Relaxed point defects in Mg3ZnTe4 (P-43m)

Each is one defect in a periodic cell, named by the atoms that it adds and removes. Nearby atoms may have rearranged, and its site needn't be the most stable one. Unless it was free, the lattice is the bulk crystal's, which may come from another functional.

Sn in place of one Te atom (Mg36SnTe47Zn12, atomic moments summing to 0.9 μB), relaxed in r2SCAN+rVV10:
96
Lattice="6.3521 12.7042 6.3521 6.3521 6.3521 -12.7042 -6.3521 12.7042 -6.3521" pbc="T T T"
Mg 3.182 12.723 -15.856
Mg 0.002 15.915 -15.865
Mg 3.194 25.442 -15.846
Te 1.563 17.577 -14.258
Te 4.833 14.256 -14.221
Te 4.82 26.97 -14.207
Mg 3.173 9.539 -12.691
Zn 0.003 12.728 -12.674
Mg 3.186 15.912 -12.701
Zn 0.028 19.081 -12.679
Zn 6.383 19.075 -12.669
Mg 3.201 22.266 -12.663
Zn 6.37 25.436 -12.672
Te 4.844 11.163 -11.154
Te -1.524 17.535 -11.155
Te 1.555 14.269 -11.147
Te 7.912 14.269 -11.135
Te 4.827 17.535 -11.15
Te 1.562 20.622 -11.14
Te 7.898 20.628 -11.142
Te 4.83 23.903 -11.128
Te 7.903 26.977 -11.131
Mg 3.168 6.363 -9.507
Mg -0.007 9.548 -9.507
Mg 6.392 9.603 -9.451
Mg -3.212 12.695 -9.482
Mg 3.195 12.721 -9.515
Mg 0 15.891 -9.507
Mg 6.36 15.899 -9.506
Mg 3.194 19.074 -9.509
Mg 9.509 19.065 -9.528
Mg 0.013 22.253 -9.507
Mg 6.365 22.255 -9.499
Mg 3.189 25.438 -9.496
Te 4.843 7.9 -7.892
Te 1.557 11.179 -7.881
Te -1.547 14.245 -7.858
Te 4.824 14.259 -7.869
Te 1.551 17.528 -7.882
Te 7.893 17.533 -7.87
Te 4.825 20.616 -7.869
Te 11.101 20.605 -7.914
Te 1.549 23.893 -7.87
Te 7.895 23.9 -7.86
Te 4.828 26.98 -7.862
Te 7.925 11.215 -7.837
Mg -3.207 9.566 -6.355
Mg 3.175 3.19 -6.325
Zn 0.005 6.375 -6.323
Mg 3.194 9.541 -6.337
Zn 0.027 12.722 -6.333
Zn 6.355 12.732 -6.312
Mg 3.191 15.904 -6.332
Mg 9.498 15.872 -6.331
Mg -3.069 15.952 -6.265
Zn 0.041 19.09 -6.342
Zn 6.368 19.078 -6.328
Zn 12.598 19.056 -6.326
Mg 3.192 22.261 -6.332
Sn -4.879 14.147 -4.91
Te 1.559 7.905 -4.787
Te -1.541 11.197 -4.81
Te 4.818 11.179 -4.789
Te 1.556 14.267 -4.788
Te 7.882 14.256 -4.769
Te 4.824 17.542 -4.789
Te 11.092 17.48 -4.786
Te -1.468 17.587 -4.752
Te 1.566 20.619 -4.8
Te 7.894 20.622 -4.784
Te 4.812 23.902 -4.78
Mg 0.005 9.548 -3.164
Mg 3.193 19.087 -3.152
Mg -0.008 22.228 -3.178
Mg -0.001 3.176 -3.132
Mg 3.189 6.353 -3.148
Mg 3.189 12.723 -3.149
Mg -3.065 12.791 -3.11
Mg 0.053 15.919 -3.137
Mg 6.355 15.905 -3.145
Te 1.564 4.799 -1.484
Te 4.828 7.904 -1.523
Te 1.544 11.181 -1.524
Te -1.473 14.307 -1.475
Te 4.821 14.263 -1.51
Te 7.892 17.54 -1.504
Te 1.575 17.556 -1.497
Te 4.817 20.624 -1.504
Te 1.487 23.863 -1.54
Zn 0.03 6.373 0.029
Mg 3.187 9.545 0.011
Zn 6.366 12.724 0.03
Mg 3.198 15.903 0.038
Te 4.811 11.182 1.553
Te 7.896 14.263 1.573
Te 4.835 17.539 1.58

Sn in place of one Te atom (Mg36SnTe47Zn12, charge -1, atomic moments summing to 0.4 μB), relaxed in r2SCAN+rVV10:
96
Lattice="6.3521 12.7042 6.3521 6.3521 6.3521 -12.7042 -6.3521 12.7042 -6.3521" pbc="T T T"
Zn 0.042 19.137 -19.012
Sn 1.342 20.654 -17.447
Mg 3.176 12.712 -15.876
Mg 0.003 15.94 -15.898
Te 1.591 17.616 -14.343
Te 4.818 14.232 -14.231
Te 4.794 26.93 -14.25
Mg 3.155 15.93 -12.771
Mg 3.188 9.527 -12.707
Mg -3.177 15.879 -12.697
Zn 0.015 19.051 -12.742
Zn 6.348 19.072 -12.704
Mg 3.163 22.245 -12.721
Zn 6.358 25.431 -12.691
Te 4.744 11.224 -11.158
Te 7.891 14.229 -11.162
Te 1.525 14.294 -11.207
Te -1.534 17.524 -11.173
Te 4.807 17.516 -11.178
Te 1.541 20.597 -11.172
Te 7.879 20.606 -11.169
Te 4.811 23.875 -11.166
Mg 3.193 6.343 -9.537
Mg 0.004 9.531 -9.529
Mg 6.265 9.573 -9.472
Mg 9.506 12.668 -9.518
Mg 3.141 12.762 -9.54
Mg -0.009 15.882 -9.539
Mg 6.342 15.872 -9.54
Mg 3.177 19.058 -9.539
Mg -0.001 22.22 -9.527
Mg 6.353 22.243 -9.525
Mg 3.182 25.42 -9.524
Te 1.569 11.155 -7.9
Te -1.501 14.208 -7.92
Te 4.803 14.258 -7.877
Te 1.544 17.512 -7.903
Te 7.874 17.508 -7.904
Te 4.809 20.599 -7.895
Te 11.107 20.587 -7.934
Te 1.541 23.87 -7.892
Te 7.884 23.879 -7.888
Te 4.821 26.976 -7.907
Te 4.745 7.888 -7.827
Te 7.85 11.204 -7.841
Zn 0.018 12.677 -6.369
Mg 9.506 15.864 -6.35
Zn 0.008 19.039 -6.352
Zn 6.355 19.06 -6.357
Zn 6.34 25.428 -6.365
Zn 0 6.348 -6.333
Mg 3.143 9.513 -6.292
Zn 6.341 12.729 -6.312
Mg 3.174 15.889 -6.341
Mg 3.181 22.239 -6.347
Mg -3.086 15.703 -6.184
Te 1.533 7.851 -4.754
Te -1.501 11.132 -4.837
Te 4.799 11.169 -4.786
Te 1.539 14.24 -4.813
Te 7.873 14.259 -4.777
Te -1.502 17.528 -4.791
Te 4.812 17.528 -4.806
Te 11.119 17.489 -4.841
Te 1.551 20.586 -4.827
Te 7.889 20.595 -4.813
Te 4.817 23.879 -4.816
Mg -3.085 12.874 -3.35
Mg -0.008 9.516 -3.164
Mg 3.17 12.711 -3.159
Mg 0.03 15.897 -3.154
Mg 6.346 15.898 -3.152
Mg 3.186 19.073 -3.166
Mg -0.01 22.203 -3.194
Mg 3.152 25.375 -3.152
Mg 0.01 3.164 -3.122
Mg 3.157 6.281 -3.122
Te 1.497 23.833 -1.578
Te 4.812 7.875 -1.54
Te 1.532 11.165 -1.534
Te 4.812 14.247 -1.523
Te -1.509 14.27 -1.524
Te 1.565 17.537 -1.515
Te 7.891 17.526 -1.526
Te 4.823 20.604 -1.527
Te 1.591 4.712 -1.431
Zn 0.005 6.309 0.005
Mg 3.166 9.512 -0.005
Zn 6.357 12.699 0.016
Mg 3.189 15.888 0.026
Mg 3.154 22.262 -0.027
Te 4.8 11.151 1.527
Te 1.548 20.616 1.547
Te 7.894 14.243 1.552
Te 4.831 17.513 1.569
Mg 3.156 12.703 3.157

Sn in place of one Te atom (Mg36SnTe47Zn12, charge +1, atomic moments summing to 1.4 μB), relaxed in r2SCAN+rVV10:
96
Lattice="6.3521 12.7042 6.3521 6.3521 6.3521 -12.7042 -6.3521 12.7042 -6.3521" pbc="T T T"
Mg 3.175 12.711 -15.869
Mg 0.012 15.853 -15.856
Te 4.814 14.255 -14.236
Te 1.521 17.536 -14.236
Te 4.827 26.96 -14.219
Mg 3.139 9.543 -12.682
Zn 0.001 12.71 -12.694
Zn 6.364 12.744 -12.688
Mg 3.186 15.887 -12.688
Zn 0.017 19.07 -12.659
Zn 6.373 19.063 -12.681
Mg 3.189 22.242 -12.674
Zn 6.366 25.414 -12.686
Te 4.824 11.171 -11.181
Te 1.541 14.249 -11.16
Te -1.537 17.52 -11.154
Te 4.823 17.525 -11.159
Te 7.894 20.618 -11.154
Te 4.823 23.882 -11.154
Te 7.905 14.257 -11.146
Te 1.555 20.611 -11.148
Te 7.894 26.956 -11.148
Mg 3.138 6.369 -9.505
Mg 0.002 9.531 -9.52
Mg 3.178 12.721 -9.515
Mg 9.538 12.734 -9.512
Mg 0.014 15.893 -9.523
Mg 6.356 15.887 -9.514
Mg 9.503 19.046 -9.543
Mg 3.19 19.065 -9.519
Mg 0.009 22.246 -9.518
Mg 6.35 22.241 -9.517
Mg 3.181 25.407 -9.515
Mg 6.259 9.653 -9.395
Te 4.821 7.87 -7.877
Te 1.549 11.169 -7.889
Te 7.921 11.191 -7.862
Te -1.532 14.221 -7.879
Te 4.818 14.249 -7.88
Te 1.543 17.528 -7.884
Te 7.893 17.527 -7.873
Te 4.821 20.602 -7.884
Te 11.143 20.627 -7.897
Te 1.545 23.877 -7.881
Te 7.888 23.882 -7.885
Te 4.81 26.951 -7.876
Zn 12.524 18.879 -6.517
Mg 9.502 15.862 -6.351
Mg -3.047 16.008 -6.444
Mg 3.188 22.242 -6.354
Mg 3.174 3.177 -6.338
Zn 0 6.352 -6.34
Mg -3.164 9.497 -6.332
Mg 3.176 9.542 -6.332
Zn 0.044 12.719 -6.335
Zn 6.35 12.726 -6.323
Mg 3.183 15.895 -6.341
Zn 0.024 19.079 -6.347
Zn 6.348 19.063 -6.341
Sn -4.905 14.168 -4.905
Te 1.541 7.892 -4.807
Te -1.53 11.178 -4.834
Te 4.816 11.175 -4.801
Te 7.891 14.25 -4.784
Te 1.553 14.259 -4.795
Te -1.516 17.544 -4.777
Te 4.817 17.525 -4.802
Te 11.145 17.503 -4.768
Te 1.562 20.604 -4.806
Te 7.886 20.599 -4.803
Te 4.821 23.872 -4.804
Mg 3.188 6.366 -3.172
Mg 0.014 9.531 -3.161
Mg 3.181 12.714 -3.157
Mg 0.029 15.891 -3.16
Mg 6.341 15.887 -3.16
Mg 3.184 19.056 -3.166
Mg -0.009 22.212 -3.193
Mg 3.183 25.421 -3.2
Mg -3.052 12.617 -3.058
Te 1.518 4.819 -1.526
Te 4.822 7.896 -1.531
Te 1.542 11.172 -1.526
Te 4.814 14.25 -1.523
Te -1.517 14.274 -1.517
Te 1.547 17.531 -1.524
Te 7.888 17.515 -1.523
Te 4.822 20.597 -1.533
Te 1.569 23.854 -1.546
Mg 3.187 9.535 0.01
Zn 6.358 12.709 0.004
Mg 3.18 15.889 0.007
Te 7.889 14.246 1.548
Te 4.823 11.177 1.553
Te 4.807 17.529 1.552
Mg 6.36 15.89 3.154

Sn in place of one Te atom (Mg36SnTe47Zn12, charge +3, atomic moments summing to 0.3 μB), relaxed in r2SCAN+rVV10:
96
Lattice="6.3521 12.7042 6.3521 6.3521 6.3521 -12.7042 -6.3521 12.7042 -6.3521" pbc="T T T"
Mg 3.176 12.724 -15.857
Mg 0.073 15.779 -15.78
Te 1.548 17.613 -14.339
Te 4.827 14.231 -14.214
Mg 3.11 9.661 -12.705
Zn -0.002 12.745 -12.679
Mg 3.175 15.927 -12.75
Mg 3.208 22.201 -12.657
Zn 6.374 25.375 -12.679
Mg -3.19 15.851 -12.642
Zn 0.04 19.029 -12.639
Te 4.829 11.161 -11.167
Te 1.547 14.289 -11.178
Te 4.808 17.534 -11.17
Te 7.843 20.616 -11.196
Te -1.536 17.5 -11.15
Te 1.545 20.589 -11.144
Te 4.816 23.876 -11.15
Mg 6.286 15.804 -9.623
Mg -3.105 12.689 -9.539
Mg 3.177 12.757 -9.54
Mg 0.004 15.887 -9.5
Mg 3.151 19.032 -9.519
Mg -0.016 22.197 -9.502
Mg 6.346 22.241 -9.529
Mg 3.17 25.374 -9.503
Mg 3.102 6.294 -9.355
Mg -0.025 9.601 -9.432
Mg 6.124 9.805 -9.204
Te 4.827 7.833 -7.869
Te 1.621 11.155 -7.881
Te -1.51 14.202 -7.859
Te 4.841 14.243 -7.878
Te 1.544 17.507 -7.868
Te 7.897 17.532 -7.855
Te 4.777 20.616 -7.913
Te 11.069 20.589 -7.895
Te 1.533 23.843 -7.883
Te 7.844 23.915 -7.903
Te 4.776 26.945 -7.866
Te 7.977 11.2 -7.835
Mg 9.483 15.687 -6.366
Mg 3.164 15.857 -6.354
Zn 9.547 19.021 -6.354
Zn 0.004 6.34 -6.275
Mg -3.095 9.486 -6.331
Mg 3.166 9.472 -6.289
Zn 0.079 12.69 -6.342
Zn 6.338 12.678 -6.321
Zn 0.009 19.038 -6.341
Zn 6.131 19.043 -6.35
Mg 3.148 22.224 -6.333
Mg -3.069 15.793 -6.249
Sn -5.855 13.059 -5.954
Te 4.82 11.125 -4.81
Te -1.501 11.169 -4.825
Te 1.574 14.224 -4.794
Te 7.852 14.203 -4.761
Te -1.501 17.483 -4.766
Te 4.78 17.478 -4.775
Te 11.085 17.484 -4.783
Te 7.901 20.53 -4.837
Te 1.534 20.593 -4.784
Te 4.847 23.838 -4.826
Te 1.554 7.834 -4.74
Mg 0.067 3.23 -3.235
Mg 3.193 12.668 -3.171
Mg -3.088 12.771 -3.243
Mg -3.126 19.057 -3.184
Mg 3.167 19.064 -3.157
Mg -0.002 22.232 -3.166
Mg 3.17 6.256 -3.097
Mg 0.009 9.515 -3.148
Mg 6.321 15.845 -3.139
Mg 0.075 15.873 -3.145
Te 4.807 7.84 -1.523
Te 1.544 11.154 -1.533
Te 4.803 14.208 -1.515
Te -1.529 14.265 -1.55
Te 1.572 17.524 -1.506
Te 7.831 17.451 -1.459
Te -1.491 20.575 -1.534
Te 4.865 20.559 -1.534
Te 1.602 23.865 -1.505
Te 1.542 4.67 -1.397
Zn 0.037 6.375 0.016
Mg 3.192 9.515 -0.03
Zn -0.002 12.684 -0.03
Zn 6.359 12.678 -0.015
Mg 3.189 15.861 0.004
Te 1.586 7.884 1.546
Te 4.835 11.131 1.53
Te 1.552 20.609 1.531
Te 7.883 14.185 1.582
Te 4.783 17.505 1.576
Mg 3.126 12.672 2.999

Ag in place of one Zn atom (AgMg18Te24Zn5, charge +2, atomic moments summing to 1.8 μB), relaxed in r2SCAN+rVV10:
48
Lattice="-6.3521 -6.3521 6.3521 -6.3521 6.3521 6.3521 -6.3521 0 -12.7042" pbc="T T T"
Te -7.902 1.515 -7.898
Mg -9.494 -3.162 -6.387
Zn -6.37 -0.015 -6.346
Mg -9.502 3.148 -6.315
Te -11.099 -4.805 -4.76
Te -7.906 -1.534 -4.81
Te -11.182 1.533 -4.831
Te -4.844 1.549 -4.838
Mg -12.733 -3.172 -3.15
Mg -3.249 -0.053 -3.244
Mg -9.541 0.009 -3.183
Mg -12.663 3.156 -3.156
Mg -6.362 3.16 -3.172
Te -11.162 -1.542 -1.55
Te -4.851 -1.537 -1.546
Te -14.237 1.521 -1.54
Te -7.904 1.539 -1.543
Te -11.178 4.82 -1.526
Mg -9.537 -3.183 -0.008
Zn -12.691 -0.017 -0.002
Zn -6.397 -0.014 -0.018
Mg -9.537 3.162 -0.007
Te -14.23 -1.538 1.53
Te -7.912 -1.544 1.534
Te -11.173 1.537 1.526
Te -4.844 1.519 1.523
Te -7.895 4.823 1.511
Te -1.624 -1.588 1.59
Mg -6.341 -3.171 3.132
Mg -6.415 3.152 3.138
Mg -15.826 -0.055 3.23
Mg -9.536 0.005 3.162
Mg -3.249 0.017 3.213
Mg -12.717 3.16 3.153
Te -7.974 -4.805 4.745
Te -4.846 -1.574 4.825
Te -11.168 -1.536 4.79
Te -14.231 1.55 4.823
Te -7.898 1.531 4.813
Zn -12.697 -0.015 6.326
Zn -6.36 -0.004 6.34
Mg -9.575 3.149 6.295
Ag -6.362 6.337 6.347
Mg -9.58 -3.164 6.371
Te -7.873 -1.572 7.861
Te -11.172 1.514 7.884
Mg -9.472 0.013 9.473
Te -11.108 -1.586 11.1

Ag in place of one Zn atom (AgMg36Te48Zn11, charge -1), relaxed in r2SCAN+rVV10:
96
Lattice="6.3521 12.7042 6.3521 6.3521 6.3521 -12.7042 -6.3521 12.7042 -6.3521" pbc="T T T"
Te 1.61 20.672 -17.444
Mg 3.174 19.085 -15.878
Te 4.817 14.237 -14.237
Te 1.541 17.517 -14.247
Mg 3.172 15.881 -12.71
Zn -0.005 19.059 -12.723
Mg 3.179 22.241 -12.707
Te 4.807 11.159 -11.158
Te 1.542 14.242 -11.167
Te -1.537 17.521 -11.168
Te 4.814 17.51 -11.165
Te 1.539 20.598 -11.171
Te 4.817 23.876 -11.163
Mg 6.377 9.533 -9.523
Mg 3.176 12.7 -9.53
Mg -0.005 15.872 -9.532
Mg 6.359 15.878 -9.523
Mg 3.184 19.063 -9.534
Mg 0.005 22.235 -9.527
Mg 6.361 22.235 -9.53
Mg 3.179 25.416 -9.525
Mg 6.328 28.582 -9.526
Te 4.805 7.899 -7.898
Te 1.535 11.168 -7.888
Te 7.885 11.188 -7.869
Te 4.806 14.245 -7.889
Te -1.549 14.251 -7.897
Te 1.549 17.51 -7.908
Te 7.899 17.513 -7.897
Te 4.822 20.594 -7.892
Te 1.543 23.87 -7.889
Te 7.882 23.886 -7.896
Te 4.812 26.937 -7.874
Mg 3.171 9.522 -6.355
Zn -0.021 12.706 -6.356
Zn 0.015 19.053 -6.367
Mg 9.529 22.232 -6.38
Zn 6.352 25.402 -6.356
Ag -6.347 12.693 -6.346
Zn 6.337 12.703 -6.336
Mg -3.174 15.885 -6.324
Mg 3.176 15.883 -6.345
Mg 9.525 15.875 -6.325
Zn 6.372 19.052 -6.349
Mg 3.186 22.234 -6.348
Te 1.536 7.891 -4.809
Te -1.546 11.166 -4.808
Te 4.796 11.158 -4.803
Te 1.532 14.245 -4.813
Te 7.869 14.23 -4.803
Te -1.517 17.539 -4.819
Te 4.817 17.518 -4.809
Te 1.548 20.58 -4.835
Te 7.9 20.599 -4.811
Te 4.833 23.866 -4.823
Te 11.089 17.441 -4.737
Mg 3.173 6.348 -3.175
Mg -0.009 9.529 -3.179
Mg 3.17 12.71 -3.168
Mg -0.003 15.889 -3.172
Mg 6.356 15.883 -3.166
Mg 9.525 19.03 -3.175
Mg -3.172 19.053 -3.172
Mg 3.179 19.063 -3.173
Mg 0.027 22.226 -3.181
Mg 6.356 22.227 -3.18
Mg 3.178 25.382 -3.18
Te 1.613 23.795 -1.616
Te 1.545 4.806 -1.545
Te 4.815 7.892 -1.546
Te 1.538 11.157 -1.538
Te -1.526 14.248 -1.525
Te 4.813 14.243 -1.531
Te 1.541 17.524 -1.536
Te 7.881 17.516 -1.519
Te -1.545 20.602 -1.545
Te 4.83 20.587 -1.542
Zn 0.001 6.326 0.001
Mg 3.18 9.526 0.006
Zn -0.001 12.703 -0.001
Zn 6.357 12.701 0.017
Mg 3.175 15.884 0.009
Mg 9.526 15.876 0.001
Zn 0 19.078 0.001
Zn 6.348 19.054 -0.002
Mg 3.178 22.233 -0.025
Te 1.537 7.882 1.537
Te 4.811 11.16 1.542
Te 1.526 14.241 1.526
Te 7.897 14.247 1.545
Te 4.809 17.535 1.528
Te 1.544 20.606 1.543
Mg 3.181 12.731 3.177
Mg 6.328 15.881 3.172
Mg 3.173 19.059 3.172
Te 4.749 14.313 4.745

Ag in place of one Zn atom (AgMg36Te48Zn11, atomic moments summing to 0.6 μB), relaxed in r2SCAN+rVV10:
96
Lattice="6.3521 12.7042 6.3521 6.3521 6.3521 -12.7042 -6.3521 12.7042 -6.3521" pbc="T T T"
Te 1.628 20.576 -17.419
Mg -0.014 15.904 -15.869
Mg 3.188 25.423 -15.865
Mg 3.228 19.02 -15.825
Te 4.816 14.226 -14.237
Te 1.544 17.505 -14.219
Te 4.834 20.597 -14.219
Te 4.821 26.989 -14.233
Zn 6.351 12.672 -12.702
Mg 3.181 15.862 -12.696
Zn 0.003 19.053 -12.695
Mg 3.183 22.231 -12.697
Te 4.816 11.125 -11.171
Te 1.545 14.228 -11.162
Te -1.537 17.513 -11.159
Te 4.813 17.503 -11.164
Te 1.545 20.594 -11.16
Te 4.818 23.882 -11.166
Mg -3.116 12.736 -9.589
Mg 3.109 6.39 -9.465
Mg -0.009 9.54 -9.528
Mg 6.365 9.502 -9.521
Mg 3.184 12.679 -9.536
Mg 0.014 15.88 -9.529
Mg 6.344 15.86 -9.53
Mg 3.185 19.053 -9.53
Mg 0.001 22.224 -9.522
Mg 6.354 22.232 -9.533
Mg 3.177 25.41 -9.524
Mg 9.513 25.429 -9.539
Te 11.071 20.585 -7.979
Te 4.81 7.898 -7.869
Te 1.542 11.161 -7.886
Te 7.9 11.167 -7.887
Te -1.522 14.25 -7.889
Te 4.806 14.227 -7.89
Te 1.549 17.517 -7.892
Te 7.873 17.505 -7.898
Te 4.814 20.598 -7.895
Te 1.539 23.868 -7.892
Te 7.901 23.871 -7.911
Te 4.81 26.951 -7.887
Mg 3.174 3.188 -6.356
Mg -3.166 9.553 -6.365
Zn -0.001 19.041 -6.352
Zn 6.346 19.052 -6.356
Mg 3.178 22.234 -6.354
Mg 9.521 22.207 -6.376
Zn 6.371 25.409 -6.377
Mg 3.172 9.531 -6.332
Zn 0.007 12.701 -6.346
Zn 6.349 12.693 -6.348
Mg -3.175 15.852 -6.333
Mg 3.178 15.875 -6.349
Mg 9.519 15.906 -6.335
Te 1.539 7.875 -4.803
Te -1.518 11.153 -4.804
Te 4.813 11.167 -4.795
Te 1.542 14.243 -4.805
Te 7.886 14.239 -4.81
Te -1.54 17.516 -4.8
Te 4.81 17.517 -4.811
Te 1.538 20.589 -4.818
Te 7.871 20.604 -4.813
Te 4.841 23.871 -4.85
Te 11.061 17.523 -4.701
Mg 3.164 6.325 -3.164
Mg 0.005 9.509 -3.168
Mg 3.17 12.702 -3.165
Mg 0.004 15.878 -3.166
Mg 6.345 15.88 -3.171
Mg 3.178 19.059 -3.173
Mg 0.018 22.256 -3.183
Te 1.647 23.87 -1.64
Te 1.529 4.771 -1.531
Te 4.811 7.873 -1.541
Te 1.538 11.149 -1.537
Te 4.806 14.243 -1.534
Te 1.536 17.53 -1.534
Te 7.851 17.517 -1.51
Te 4.815 20.597 -1.539
Mg 3.174 9.509 -0.004
Zn 0 12.682 0.002
Zn 6.347 12.698 -0.003
Mg 3.169 15.882 0.004
Zn 0 19.081 0.001
Zn 6.324 19.055 0.023
Ag -0.001 25.373 -0.002
Te 1.536 7.874 1.537
Te 4.807 11.152 1.525
Te 1.514 14.244 1.515
Te 7.89 14.249 1.523
Te 1.529 20.639 1.53
Te 4.793 17.517 1.557
Mg 3.125 12.678 3.126
Mg 6.328 15.85 3.173

Bi in place of one Te atom (BiMg18Te23Zn6, charge +3), relaxed in r2SCAN+rVV10:
48
Lattice="-6.3521 -6.3521 6.3521 -6.3521 6.3521 6.3521 -6.3521 0 -12.7042" pbc="T T T"
Te -7.897 -1.322 -11.094
Te -7.995 1.659 -7.868
Mg -9.213 -2.847 -6.635
Zn -6.53 0.195 -6.278
Mg -9.606 3.268 -6.234
Te -14.1 -1.74 -4.823
Te -11.194 1.51 -4.847
Te -7.876 -1.47 -4.733
Bi -11.218 6.003 -4.329
Mg -12.511 -3.559 -3.265
Mg -3.294 0.033 -3.331
Mg -6.262 -3.104 -3.176
Mg -15.734 -0.126 -3.238
Mg -12.679 3.127 -3.231
Mg -9.632 0.007 -3.136
Te -11.269 -1.611 -1.603
Te -14.235 1.52 -1.567
Te -7.917 1.618 -1.64
Te -7.828 -4.593 -1.468
Te -4.762 -1.456 -1.526
Te -11.258 4.967 -1.511
Zn -6.367 0.094 -0.054
Mg -9.538 -3.009 0.019
Zn -12.683 0.018 -0.031
Mg -9.518 3.041 0.058
Te -7.92 4.944 1.342
Te -11.201 -4.698 1.448
Te -7.866 -1.419 1.514
Te -11.199 1.538 1.535
Te -4.865 1.649 1.47
Te -14.397 -1.29 1.663
Mg -6.314 -3.119 3.047
Mg -12.691 -3.136 3.09
Mg -6.431 3.234 3.079
Mg -9.5 0.064 3.181
Mg -3.344 0.186 3.23
Mg -14.769 -0.832 4.482
Te -8.064 -4.647 4.582
Te -4.856 -1.537 4.793
Te -11.259 -1.414 4.767
Te -7.858 1.59 4.816
Zn -6.915 6.139 5.758
Mg -9.604 -3.067 6.308
Mg -9.491 3.211 6.312
Zn -6.403 -0.035 6.363
Zn -12.547 0.304 6.372
Te -10.974 1.582 7.977
Te -11.207 -1.464 11.142

Bi in place of one Te atom (BiMg18Te23Zn6, charge +2, atomic moments summing to 0.6 μB), loosely relaxed in r2SCAN+rVV10:
48
Lattice="-6.3521 -6.3521 6.3521 -6.3521 6.3521 6.3521 -6.3521 0 -12.7042" pbc="T T T"
Te -7.915 -1.558 -11.088
Te -7.983 1.455 -7.792
Mg -9.42 -2.788 -6.424
Zn -6.181 0.097 -6.353
Mg -9.633 3.119 -6.294
Te -7.633 -1.452 -4.829
Te -11.228 1.491 -4.766
Bi -10.617 -4.165 -4.173
Mg -9.382 0.034 -3.327
Mg -3.175 0.044 -3.224
Mg -12.7 3.142 -3.134
Mg -13.214 -2.991 -2.948
Te -10.803 -2.032 -2.054
Te -7.881 1.533 -1.573
Te -4.739 -1.494 -1.54
Te -14.378 1.602 -1.505
Te -11.183 4.745 -1.488
Zn -6.332 -0.003 -0.051
Mg -9.31 -3.284 -0.025
Mg -9.479 3.152 -0.007
Zn -13.129 0.395 0.396
Te -11.088 -4.695 1.508
Te -7.874 -1.511 1.492
Te -11.097 1.481 1.52
Te -4.849 1.54 1.515
Te -7.896 4.814 1.541
Te -14.332 -1.562 1.561
Mg -6.358 -3.163 3.116
Mg -6.391 3.141 3.144
Mg -12.684 -3.167 3.178
Mg -9.5 -0.067 3.199
Mg -3.256 0.034 3.154
Mg -12.552 3.186 3.185
Mg -15.757 -0.13 3.481
Te -7.884 -4.773 4.798
Te -11.124 -1.593 4.807
Te -4.906 -1.478 4.77
Te -13.994 1.477 4.836
Te -7.935 1.562 4.807
Te -4.814 4.768 4.803
Zn -6.77 5.955 5.984
Zn -6.397 0.048 6.321
Mg -9.559 -3.218 6.369
Zn -12.589 -0.111 6.409
Mg -9.551 3.171 6.368
Te -7.98 -1.477 7.844
Te -11.169 1.546 7.898
Mg -9.601 0.027 9.527

Bi in place of one Te atom (BiMg36Te47Zn12, charge -1), relaxed in r2SCAN+rVV10:
96
Lattice="6.3521 12.7042 6.3521 6.3521 6.3521 -12.7042 -6.3521 12.7042 -6.3521" pbc="T T T"
Zn 0.075 19.131 -18.979
Mg 3.158 19.044 -15.894
Te 4.804 14.234 -14.25
Te 1.53 17.485 -14.222
Te 4.823 20.573 -14.232
Mg 3.169 15.865 -12.705
Zn -0.015 19.054 -12.729
Mg 3.164 22.224 -12.735
Te 4.777 11.19 -11.167
Te 1.532 14.234 -11.175
Te -1.546 17.515 -11.174
Te 4.811 17.506 -11.169
Te 1.533 20.593 -11.177
Te 7.889 20.588 -11.165
Te 4.8 23.855 -11.171
Mg 6.338 9.522 -9.538
Mg 3.157 12.706 -9.531
Mg 0.001 15.875 -9.549
Mg 6.343 15.863 -9.536
Mg 3.173 19.055 -9.544
Mg 6.35 22.227 -9.533
Mg 3.174 25.406 -9.532
Mg 6.337 28.596 -9.541
Te 4.773 7.895 -7.872
Te 1.528 11.161 -7.895
Te 7.863 11.185 -7.872
Te -1.521 14.242 -7.931
Te 4.799 14.242 -7.889
Te 1.542 17.515 -7.91
Te 7.881 17.499 -7.903
Te 4.81 20.586 -7.896
Te 1.534 23.862 -7.899
Te 7.889 23.855 -7.893
Te 4.811 26.938 -7.894
Zn -0.026 12.699 -6.363
Mg -3.189 15.871 -6.37
Mg 3.162 15.876 -6.355
Mg 9.52 15.864 -6.353
Zn 6.355 19.041 -6.356
Zn 0.009 19.056 -6.361
Mg 3.18 22.234 -6.357
Mg 9.549 22.216 -6.363
Zn 6.348 25.39 -6.357
Mg 3.155 9.525 -6.349
Zn 6.342 12.707 -6.341
Te 1.527 7.884 -4.82
Te -1.523 11.134 -4.818
Te 4.794 11.165 -4.809
Te 1.525 14.24 -4.819
Te 7.877 14.245 -4.799
Bi -4.77 14.296 -4.769
Te -1.523 17.534 -4.844
Te 4.804 17.51 -4.817
Te 11.144 17.493 -4.836
Te 1.549 20.595 -4.827
Te 7.892 20.585 -4.82
Te 4.808 23.864 -4.813
Mg 3.171 6.355 -3.194
Mg -0.004 9.513 -3.182
Mg 6.347 9.524 -3.189
Mg 3.159 12.703 -3.178
Mg -0.035 15.87 -3.189
Mg 6.346 15.883 -3.168
Mg -3.189 19.022 -3.19
Mg 9.548 19.041 -3.19
Mg 3.17 19.053 -3.178
Mg -0.001 22.216 -3.183
Mg 6.352 22.221 -3.181
Mg 3.159 25.391 -3.157
Te 1.534 4.837 -1.576
Te 4.814 7.89 -1.553
Te 1.528 17.503 -1.554
Te -1.555 20.575 -1.555
Te 1.514 23.845 -1.56
Te 1.534 11.154 -1.541
Te 4.804 14.236 -1.54
Te 7.891 17.514 -1.542
Te 4.807 20.587 -1.543
Zn -0.01 6.329 -0.009
Mg 3.168 9.512 -0.009
Zn -0.001 12.702 -0.001
Zn 6.345 12.69 0.003
Mg 3.166 15.876 -0.002
Mg 9.522 15.87 0.001
Zn -0.009 19.045 -0.008
Zn 6.345 19.042 -0.004
Mg 3.161 22.245 -0.014
Te 1.533 7.878 1.532
Te 4.8 11.147 1.53
Te 7.882 14.233 1.539
Te 4.808 17.504 1.534
Te 1.53 20.588 1.531
Mg 3.171 12.7 3.173
Mg 6.338 15.865 3.195
Mg 3.167 19.049 3.168
Te 4.791 14.223 4.791
